Relaxed structures: Pbcn FeAl3Si2(100) on P-3m1 ThCu2P2(10-11)

2 cells of FeAl3Si2(100) on 4 of ThCu2P2(10-11), with [001] along [01-1-1]; the film is strained by +4.9% and −0.8% in the plane and −0.6% along its normal. The learned potential PET-MAD placed the film on the substrate, for up to three pairs of terminations. DFT then relaxed up to 6 Å on each side of the interface, with the rest of the substrate held and the rest of the film rigid, and the same atoms of each slab alone.

The interface (48 Al, 64 Cu, 16 Fe, 64 P, 32 Si and 32 Th atoms), relaxed in r2SCAN+rVV10:
256
Lattice="-5.9967 7.3427 0 -9.9946 -7.3427 0 0 0 48" pbc="T T F"
P -9.996 -6.135 6.808
P -11.995 1.208 6.808
P -7.998 1.208 6.808
P -4 1.208 6.808
Th -11.996 -4.149 7.047
Th -7.998 -4.149 7.047
Cu -13.993 0.141 6.953
Cu -9.995 0.141 6.953
Cu -5.998 0.141 6.953
Cu -2 0.141 6.953
Th -9.997 3.194 7.047
Th -5.999 3.194 7.047
P -13.996 -2.11 7.214
P -9.999 -2.11 7.214
P -6.001 -2.11 7.214
P -8 5.233 7.214
Cu -11.994 -1.012 8.028
Cu -7.996 -1.012 8.028
Cu -3.999 -1.012 8.028
Cu -5.998 6.331 8.028
Cu -9.994 -5.57 9.168
Cu -11.993 1.772 9.168
Cu -7.995 1.772 9.168
Cu -3.997 1.772 9.168
P -11.995 -4.492 9.846
P -7.997 -4.492 9.846
P -9.996 2.85 9.846
P -5.998 2.85 9.846
Th -13.994 -2.425 10.085
Th -9.996 -2.425 10.085
Th -5.999 -2.425 10.085
Th -7.997 4.917 10.085
P -11.996 -0.36 10.29
P -7.998 -0.36 10.29
P -4 -0.36 10.29
P -5.999 6.983 10.29
Cu -13.992 0.716 10.991
Cu -9.995 0.716 10.991
Cu -5.997 0.716 10.991
Cu -1.999 0.715 10.991
Cu -11.994 -3.988 12.197
Cu -7.996 -3.988 12.197
Cu -9.995 3.355 12.197
Cu -5.997 3.355 12.197
P -9.995 -2.901 12.924
P -5.997 -2.901 12.924
P -7.996 4.442 12.924
P -3.998 4.442 12.924
Th -11.994 -0.82 13.12
Th -7.996 -0.82 13.12
Th -3.998 -0.82 13.12
Th -5.997 6.523 13.12
P -13.992 1.261 13.316
P -9.995 1.261 13.316
P -5.997 1.261 13.316
P -1.999 1.261 13.316
Cu -9.995 -4.995 14.044
Cu -11.994 2.348 14.044
Cu -7.996 2.348 14.044
Cu -3.998 2.348 14.044
Cu -13.992 -2.355 15.25
Cu -9.995 -2.355 15.25
Cu -5.997 -2.355 15.25
Cu -7.996 4.987 15.25
P -11.994 -1.268 15.977
P -7.996 -1.268 15.977
P -3.998 -1.268 15.977
P -5.997 6.075 15.977
Th -13.992 0.813 16.174
Th -9.995 0.813 16.174
Th -5.997 0.813 16.174
Th -1.999 0.813 16.174
P -9.995 -4.449 16.37
P -11.994 2.893 16.37
P -7.996 2.893 16.37
P -3.998 2.893 16.37
Cu -11.994 -3.362 17.097
Cu -7.996 -3.362 17.097
Cu -9.995 3.981 17.097
Cu -5.997 3.981 17.097
Cu -11.994 -0.723 18.303
Cu -7.996 -0.723 18.303
Cu -3.998 -0.723 18.303
Cu -5.997 6.62 18.303
P -13.992 0.365 19.03
P -9.995 0.365 19.03
P -5.997 0.364 19.03
P -1.999 0.365 19.03
Th -9.995 -4.898 19.227
Th -11.993 2.445 19.227
Th -7.996 2.445 19.227
Th -3.998 2.445 19.227
P -11.994 -2.817 19.423
P -7.996 -2.817 19.423
P -3.998 -2.817 19.423
P -5.997 4.526 19.423
Cu -13.992 -1.73 20.15
Cu -9.995 -1.73 20.15
Cu -5.997 -1.73 20.15
Cu -7.996 5.613 20.15
Cu -13.992 0.91 21.356
Cu -9.995 0.91 21.356
Cu -5.997 0.91 21.356
Cu -1.999 0.91 21.356
P -9.995 -5.346 22.084
P -11.994 1.997 22.084
P -7.996 1.997 22.084
P -3.998 1.997 22.084
Th -11.994 -3.265 22.28
Th -7.996 -3.265 22.28
Th -9.995 4.078 22.28
Th -5.997 4.078 22.28
P -13.992 -1.184 22.476
P -9.995 -1.184 22.476
P -5.997 -1.184 22.476
P -1.999 -1.184 22.476
Cu -11.994 -0.097 23.203
Cu -7.996 -0.097 23.203
Cu -3.998 -0.097 23.203
Cu -5.997 7.246 23.203
Cu -9.98 -4.798 24.41
Cu -11.983 2.546 24.417
Cu -7.997 2.546 24.408
Cu -3.989 2.578 24.399
P -11.964 -3.698 25.145
P -7.982 -3.691 25.142
P -9.985 3.65 25.148
P -5.999 3.658 25.126
Th -13.967 -1.622 25.335
Th -5.993 -1.599 25.309
Th -7.978 5.734 25.32
Th -9.973 -1.616 25.366
P -9.948 -6.922 25.495
P -11.973 0.441 25.536
P -7.966 0.435 25.503
P -3.983 0.48 25.485
Cu -7.974 -5.821 26.131
Cu -9.95 1.467 26.085
Cu -1.93 1.47 26.093
Cu -6.004 1.552 26.146
Cu -7.926 -3.024 27.412
Cu -10.003 4.314 27.419
Cu -6.01 4.26 27.42
Cu -12.02 -3.121 27.453
P -13.966 -2.063 28.18
P -5.955 -1.945 28.187
Th -4.004 0.164 28.311
P -9.95 2.087 28.342
P -8.014 5.412 28.257
P -9.995 -1.966 28.434
Th -12 0.179 28.442
P -1.904 2.056 28.359
P -7.917 -5.11 28.504
Th -15.88 0.033 28.46
Th -7.945 0.109 28.483
Cu -9.953 -4.213 28.585
P -5.946 2.211 28.552
Cu -8.001 3.225 28.762
Cu -5.803 -4.073 29.098
Cu -3.834 3.175 29.235
Al -11.862 -2.152 30.473
Si -8.891 -2.058 30.652
Al -2.135 -0.839 30.683
Al -6.271 -1.952 30.78
Si -13.861 0.15 30.779
Si -8.988 3.979 30.828
Al -7.524 -4.284 30.872
Al -6.951 2.072 30.878
Al -11.205 -5.667 30.963
Si -3.742 1.447 30.961
Al -9.659 1.491 30.965
Al -4.542 5.007 30.976
Fe -7.902 -0.168 31.481
Fe -5.915 6.978 31.547
Fe -11.037 3.4 31.611
Fe -2.86 3.368 31.659
Al -12.052 1.247 32.243
Al -10.475 -3.468 32.327
Al -5.555 0.22 32.287
Al -6.939 4.854 32.325
Si -10.083 -0.758 32.398
Si -8.918 -5.749 32.494
Si -5.095 2.921 32.536
Si -4.106 -2.06 32.574
Si -6.379 -3.865 33.5
Si -12.593 -2.699 33.532
Al -7.86 -1.621 33.473
Si -1.367 -0.23 33.474
Si -7.649 1.03 33.498
Al -14.547 -0.76 33.577
Al -2.834 1.999 33.612
Al -9.576 2.943 33.57
Al -8.871 -3.902 34.443
Fe -10.373 -2.064 34.437
Al -11.952 -0.298 34.422
Al -3.943 -0.255 34.435
Fe -8.535 5.177 34.432
Fe -13.517 1.483 34.451
Fe -5.401 1.611 34.498
Al -6.982 3.376 34.482
Al -9.951 -6.295 35.282
Al -4.97 -2.631 35.312
Al -9.285 0.065 35.253
Al -4.309 3.748 35.271
Si -11.494 -4 35.442
Si -6.523 -0.342 35.411
Si -11.274 2.074 35.414
Si -6.288 5.753 35.421
Si -9.013 -2.17 36.469
Si -13.787 0.248 36.455
Si -4.016 1.501 36.469
Si -8.79 3.919 36.455
Al -7.44 -4.48 36.608
Al -2.443 -0.809 36.608
Al -11.798 -1.763 36.657
Al -6.801 1.908 36.657
Fe -7.872 -0.222 37.446
Fe -11.029 3.325 37.434
Fe -2.875 3.449 37.446
Fe -6.032 6.996 37.434
Al -6.457 -2.108 37.502
Al -9.464 1.55 37.473
Al -1.459 1.563 37.502
Al -4.467 5.221 37.473
Al -10.366 -3.457 38.303
Al -5.369 0.215 38.303
Al -12.108 1.073 38.29
Al -7.111 4.745 38.29
Si -8.877 -5.73 38.379
Si -3.88 -2.058 38.379
Si -10.117 -0.815 38.364
Si -5.119 2.856 38.364
Si -6.427 -3.95 39.38
Si -12.558 -2.624 39.429
Si -1.429 -0.279 39.38
Si -7.56 1.047 39.429
Al -7.955 -1.525 39.727
Al -14.669 -0.642 39.652
Al -2.958 2.147 39.727
Al -9.671 3.03 39.652
Fe -10.394 -2.026 40.304
Fe -13.542 1.486 40.281
Fe -5.397 1.645 40.304
Fe -8.545 5.158 40.281
Al -8.82 -3.88 40.57
Al -3.823 -0.208 40.57
Al -12.186 -0.392 40.717
Al -7.188 3.28 40.717
Al -9.667 0.331 40.796
Al -4.67 4.002 40.796
Al -9.915 -6.238 41.181
Si -11.274 -3.909 41.216
Al -4.918 -2.567 41.181
Si -6.277 -0.238 41.216
Si -11.568 2.222 41.336
Si -6.571 5.893 41.336

The strained slab of Pbcn FeAl3Si2(100) alone (48 Al, 16 Fe and 32 Si atoms), relaxed in r2SCAN+rVV10:
96
Lattice="-5.9967 7.3427 0 -9.9946 -7.3427 0 0 0 25.6" pbc="T T F"
Al -6.675 -4.887 7.179
Si -9.322 -1.546 7.483
Al -2.106 -0.786 7.512
Si -13.863 0.305 7.509
Si -8.992 4.147 7.464
Al -11.828 -1.575 7.711
Si -3.552 1.547 7.727
Al -9.642 1.411 8.07
Al -6.549 -2.176 8.243
Al -7.12 2.199 8.151
Al -11.057 -5.717 8.297
Al -4.43 5.102 8.262
Fe -12.69 -3.911 8.602
Fe -7.834 -0.115 8.639
Fe -10.962 3.311 8.558
Fe -5.876 6.923 8.636
Al -10.238 -3.32 9.128
Al -5.395 0.203 9.121
Al -7.083 4.828 9.213
Si -3.883 -2.097 9.446
Al -12.039 1.16 9.358
Si -4.89 2.79 9.423
Si -8.729 -5.846 9.468
Si -10.005 -0.672 9.633
Si -6.26 -3.891 10.491
Si -12.38 -2.717 10.524
Si -1.244 -0.276 10.511
Al -7.792 -1.617 10.612
Si -7.462 0.997 10.587
Al -2.713 2 10.607
Al -9.489 2.933 10.551
Al -14.475 -0.772 10.654
Al -8.809 -3.961 11.385
Al -3.83 -0.296 11.387
Al -6.861 3.354 11.446
Fe -10.235 -2.074 11.525
Al -11.853 -0.321 11.502
Fe -13.419 1.467 11.479
Fe -5.225 1.617 11.476
Fe -8.41 5.147 11.464
Al -9.847 -6.308 12.327
Al -4.846 -2.652 12.307
Al -9.173 0.089 12.307
Al -4.157 3.745 12.264
Si -6.369 -0.355 12.448
Si -11.172 2.066 12.436
Si -6.189 5.745 12.447
Si -11.36 -4.019 12.464
Si -8.897 -2.178 13.491
Si -13.672 0.24 13.477
Si -3.9 1.493 13.491
Si -8.674 3.912 13.477
Al -7.324 -4.488 13.63
Al -2.327 -0.817 13.63
Al -11.682 -1.771 13.679
Al -6.685 1.9 13.679
Fe -12.753 -3.901 14.467
Al -6.341 -2.116 14.523
Fe -7.756 -0.23 14.467
Al -9.348 1.542 14.495
Al -1.343 1.556 14.523
Fe -10.913 3.317 14.456
Al -4.351 5.213 14.495
Fe -5.916 6.989 14.456
Al -10.25 -3.464 15.325
Al -5.253 0.207 15.325
Al -11.992 1.066 15.311
Al -6.995 4.737 15.311
Si -8.761 -5.737 15.4
Si -3.764 -2.066 15.4
Si -10.001 -0.823 15.386
Si -5.004 2.848 15.386
Si -6.311 -3.958 16.402
Si -1.313 -0.286 16.402
Si -12.442 -2.632 16.451
Si -7.445 1.039 16.451
Al -7.84 -1.532 16.748
Al -14.553 -0.649 16.674
Al -2.842 2.139 16.748
Al -9.556 3.022 16.674
Fe -10.278 -2.034 17.325
Fe -13.427 1.479 17.302
Fe -5.281 1.638 17.325
Fe -8.429 5.15 17.302
Al -8.704 -3.887 17.592
Al -3.707 -0.216 17.592
Al -12.07 -0.399 17.739
Al -7.073 3.272 17.739
Al -9.551 0.323 17.818
Al -4.554 3.994 17.818
Al -9.799 -6.246 18.203
Si -11.158 -3.916 18.237
Al -4.802 -2.574 18.203
Si -6.161 -0.245 18.237
Si -11.453 2.214 18.358
Si -6.455 5.885 18.358
